Relaxed structures from a DFT study of O on Ge's site in Ge (Fd-3m); at the measured lattice

They can include metastable forms, forms that only their symmetry keeps from distorting, and reference structures, such as a clean host or a free molecule. Many lattices were held, and may come from another functional. Learned potentials proposed many of the starting structures, and made any amorphous part.

A supercell with the defect (63 Ge and 1 O atoms, charge -2), relaxed in r2SCAN:
64
Lattice="-11.3141 0.0001 0 -0.0001 11.3155 0 0 0 -11.3156" pbc="T T T"
Ge -1.812 9.352 -10.917
Ge -10.757 0.88 -10.78
Ge -4.935 0.663 -10.568
Ge -7.741 3.548 -10.603
Ge -2.153 3.598 -10.578
Ge -10.592 6.363 -10.589
Ge -4.942 6.403 -10.622
Ge -7.823 9.175 -10.632
Ge -0.766 7.807 -9.273
Ge -3.426 10.496 -9.304
Ge -9.333 10.615 -9.317
Ge -6.37 2.095 -9.18
Ge -0.773 2.151 -9.17
Ge -9.19 4.931 -9.186
Ge -3.566 4.996 -9.164
Ge -6.368 7.803 -9.2
Ge -7.841 0.669 -7.823
Ge -2.162 0.662 -7.795
Ge -10.605 3.514 -7.763
Ge -4.96 3.526 -7.769
Ge -7.78 6.374 -7.787
Ge -2.107 6.403 -7.787
Ge -10.652 9.172 -7.812
Ge -4.922 9.226 -7.806
Ge -9.207 2.078 -6.354
Ge -3.548 2.095 -6.359
Ge -6.368 4.957 -6.362
Ge -0.701 4.977 -6.383
Ge -9.194 7.806 -6.378
Ge -3.529 7.803 -6.36
Ge -6.37 10.591 -6.359
Ge -0.717 10.603 -6.361
Ge -7.768 3.503 -4.962
Ge -2.127 3.548 -4.988
Ge -10.601 6.38 -4.954
Ge -10.597 0.658 -4.911
Ge -4.906 0.669 -4.888
Ge -4.944 6.375 -4.95
Ge -7.817 9.222 -4.913
Ge -2.097 9.175 -4.905
Ge -0.672 2.183 -3.59
Ge -9.16 4.971 -3.568
Ge -6.375 2.078 -3.522
Ge -3.545 4.931 -3.54
Ge -6.352 7.806 -3.535
Ge -0.651 7.799 -3.481
Ge -9.323 10.479 -3.406
Ge -3.413 10.615 -3.396
Ge -7.819 0.657 -2.133
Ge -4.967 3.515 -2.124
Ge -10.58 3.579 -2.149
Ge -7.774 6.379 -2.128
Ge -2.142 6.363 -2.137
Ge -4.917 9.172 -2.076
Ge -1.951 0.882 -1.973
Ge -10.914 9.318 -1.813
O -0.534 0.511 -0.882
Ge -9.246 7.799 -0.763
Ge -9.14 2.182 -0.743
Ge -6.346 4.976 -0.713
Ge -0.702 4.966 -0.712
Ge -6.368 10.603 -0.698
Ge -3.56 2.152 -0.641
Ge -3.456 7.807 -0.648

A supercell with the defect (63 Ge and 1 O atoms, charge -2), relaxed in HSE06:
64
Lattice="-11.3141 0.0001 0 -0.0001 11.3155 0 0 0 -11.3156" pbc="T T T"
Ge -1.818 9.36 -10.912
Ge -10.763 0.887 -10.783
Ge -4.937 0.659 -10.565
Ge -7.744 3.546 -10.605
Ge -2.153 3.6 -10.577
Ge -10.597 6.369 -10.594
Ge -4.948 6.403 -10.619
Ge -7.828 9.172 -10.639
Ge -0.774 7.807 -9.273
Ge -3.433 10.49 -9.297
Ge -9.342 10.61 -9.329
Ge -6.37 2.097 -9.185
Ge -0.777 2.152 -9.168
Ge -9.192 4.937 -9.194
Ge -3.565 4.999 -9.164
Ge -6.374 7.804 -9.198
Ge -7.846 0.667 -7.834
Ge -2.165 0.658 -7.793
Ge -10.605 3.518 -7.768
Ge -4.958 3.525 -7.772
Ge -7.782 6.37 -7.786
Ge -2.111 6.403 -7.782
Ge -10.656 9.17 -7.814
Ge -4.928 9.224 -7.801
Ge -9.206 2.078 -6.361
Ge -3.544 2.097 -6.36
Ge -6.367 4.953 -6.363
Ge -0.702 4.974 -6.382
Ge -9.194 7.804 -6.38
Ge -3.531 7.805 -6.355
Ge -6.369 10.597 -6.36
Ge -0.715 10.603 -6.362
Ge -7.767 3.498 -4.963
Ge -2.125 3.546 -4.985
Ge -10.601 6.377 -4.955
Ge -10.592 0.655 -4.914
Ge -4.895 0.668 -4.883
Ge -4.945 6.37 -4.948
Ge -7.811 9.219 -4.919
Ge -2.091 9.172 -4.901
Ge -0.666 2.18 -3.591
Ge -9.157 4.967 -3.571
Ge -6.368 2.078 -3.523
Ge -3.537 4.936 -3.538
Ge -6.35 7.804 -3.536
Ge -0.638 7.8 -3.477
Ge -9.315 10.473 -3.415
Ge -3.4 10.61 -3.386
Ge -7.816 0.654 -2.138
Ge -4.962 3.518 -2.124
Ge -10.579 3.579 -2.149
Ge -7.774 6.376 -2.128
Ge -2.137 6.369 -2.133
Ge -4.916 9.17 -2.074
Ge -1.945 0.886 -1.963
Ge -10.915 9.337 -1.814
O -0.559 0.521 -0.852
Ge -9.252 7.8 -0.777
Ge -9.137 2.181 -0.749
Ge -6.347 4.974 -0.713
Ge -0.702 4.965 -0.713
Ge -6.368 10.603 -0.699
Ge -3.562 2.152 -0.637
Ge -3.457 7.806 -0.641

A supercell with the defect (63 Ge and 1 O atoms, charge -2), relaxed in PBEsol:
64
Lattice="-11.3141 0.0001 0 -0.0001 11.3155 0 0 0 -11.3156" pbc="T T T"
Ge -1.778 9.356 -10.951
Ge -10.753 0.861 -10.795
Ge -4.934 0.66 -10.566
Ge -7.734 3.55 -10.602
Ge -2.151 3.604 -10.578
Ge -10.594 6.366 -10.583
Ge -4.944 6.41 -10.619
Ge -7.823 9.176 -10.628
Ge -0.768 7.814 -9.275
Ge -3.408 10.495 -9.322
Ge -9.336 10.62 -9.321
Ge -6.368 2.095 -9.178
Ge -0.775 2.143 -9.184
Ge -9.187 4.932 -9.186
Ge -3.564 5.004 -9.165
Ge -6.368 7.807 -9.195
Ge -7.846 0.668 -7.825
Ge -2.164 0.659 -7.797
Ge -10.605 3.511 -7.768
Ge -4.958 3.531 -7.771
Ge -7.782 6.376 -7.782
Ge -2.11 6.411 -7.786
Ge -10.655 9.176 -7.809
Ge -4.919 9.233 -7.809
Ge -9.211 2.073 -6.354
Ge -3.55 2.095 -6.362
Ge -6.371 4.957 -6.359
Ge -0.7 4.984 -6.386
Ge -9.197 7.81 -6.373
Ge -3.533 7.807 -6.36
Ge -6.37 10.6 -6.358
Ge -0.717 10.608 -6.359
Ge -7.769 3.496 -4.96
Ge -2.128 3.551 -4.995
Ge -10.597 0.654 -4.9
Ge -4.904 0.669 -4.883
Ge -10.601 6.385 -4.944
Ge -4.948 6.376 -4.948
Ge -7.828 9.227 -4.901
Ge -2.101 9.177 -4.905
Ge -0.675 2.19 -3.594
Ge -9.162 4.967 -3.567
Ge -6.375 2.074 -3.518
Ge -3.545 4.932 -3.542
Ge -6.356 7.81 -3.532
Ge -0.655 7.814 -3.466
Ge -9.351 10.462 -3.379
Ge -3.41 10.62 -3.394
Ge -7.83 0.653 -2.134
Ge -4.962 3.512 -2.124
Ge -10.587 3.58 -2.142
Ge -7.783 6.383 -2.128
Ge -2.148 6.365 -2.135
Ge -4.92 9.176 -2.073
Ge -1.939 0.865 -1.979
Ge -10.974 9.348 -1.752
O -0.456 0.396 -0.963
Ge -9.26 7.814 -0.76
Ge -9.135 2.188 -0.74
Ge -6.343 4.984 -0.714
Ge -0.703 4.974 -0.711
Ge -6.372 10.609 -0.698
Ge -3.547 2.144 -0.638
Ge -3.454 7.814 -0.645

A supercell with the defect (63 Ge and 1 O atoms, charge -2), relaxed in RPBE:
64
Lattice="-11.3141 0.0001 0 -0.0001 11.3155 0 0 0 -11.3156" pbc="T T T"
Ge -1.768 9.375 -10.96
Ge -10.744 0.871 -10.784
Ge -4.933 0.653 -10.56
Ge -7.725 3.555 -10.603
Ge -2.152 3.609 -10.578
Ge -10.59 6.368 -10.586
Ge -4.942 6.418 -10.616
Ge -7.828 9.174 -10.633
Ge -0.774 7.818 -9.284
Ge -3.406 10.479 -9.324
Ge -9.343 10.615 -9.325
Ge -6.368 2.092 -9.177
Ge -0.782 2.143 -9.178
Ge -9.188 4.929 -9.188
Ge -3.568 5.004 -9.161
Ge -6.373 7.81 -9.192
Ge -7.851 0.663 -7.832
Ge -2.17 0.652 -7.798
Ge -10.606 3.51 -7.768
Ge -4.96 3.528 -7.769
Ge -7.783 6.373 -7.782
Ge -2.113 6.418 -7.788
Ge -10.659 9.173 -7.811
Ge -4.923 9.236 -7.805
Ge -9.213 2.067 -6.354
Ge -3.551 2.092 -6.362
Ge -6.371 4.955 -6.358
Ge -0.698 4.992 -6.391
Ge -9.194 7.811 -6.376
Ge -3.536 7.81 -6.354
Ge -6.373 10.606 -6.355
Ge -0.718 10.608 -6.357
Ge -7.767 3.49 -4.963
Ge -2.127 3.556 -5.005
Ge -10.593 0.646 -4.896
Ge -4.898 0.664 -4.878
Ge -10.598 6.387 -4.945
Ge -4.948 6.373 -4.947
Ge -7.829 9.23 -4.901
Ge -2.096 9.174 -4.9
Ge -0.673 2.193 -3.603
Ge -9.157 4.964 -3.572
Ge -6.375 2.068 -3.517
Ge -3.543 4.929 -3.542
Ge -6.353 7.811 -3.535
Ge -0.641 7.817 -3.46
Ge -9.36 10.445 -3.37
Ge -3.406 10.615 -3.386
Ge -7.834 0.645 -2.137
Ge -4.963 3.511 -2.123
Ge -10.584 3.581 -2.145
Ge -7.783 6.385 -2.131
Ge -2.145 6.367 -2.139
Ge -4.919 9.173 -2.068
Ge -1.95 0.874 -1.988
Ge -10.993 9.363 -1.733
O -0.447 0.397 -0.971
Ge -9.266 7.816 -0.773
Ge -9.127 2.192 -0.742
Ge -6.338 4.992 -0.716
Ge -0.702 4.975 -0.712
Ge -6.373 10.608 -0.696
Ge -3.554 2.145 -0.632
Ge -3.444 7.819 -0.639
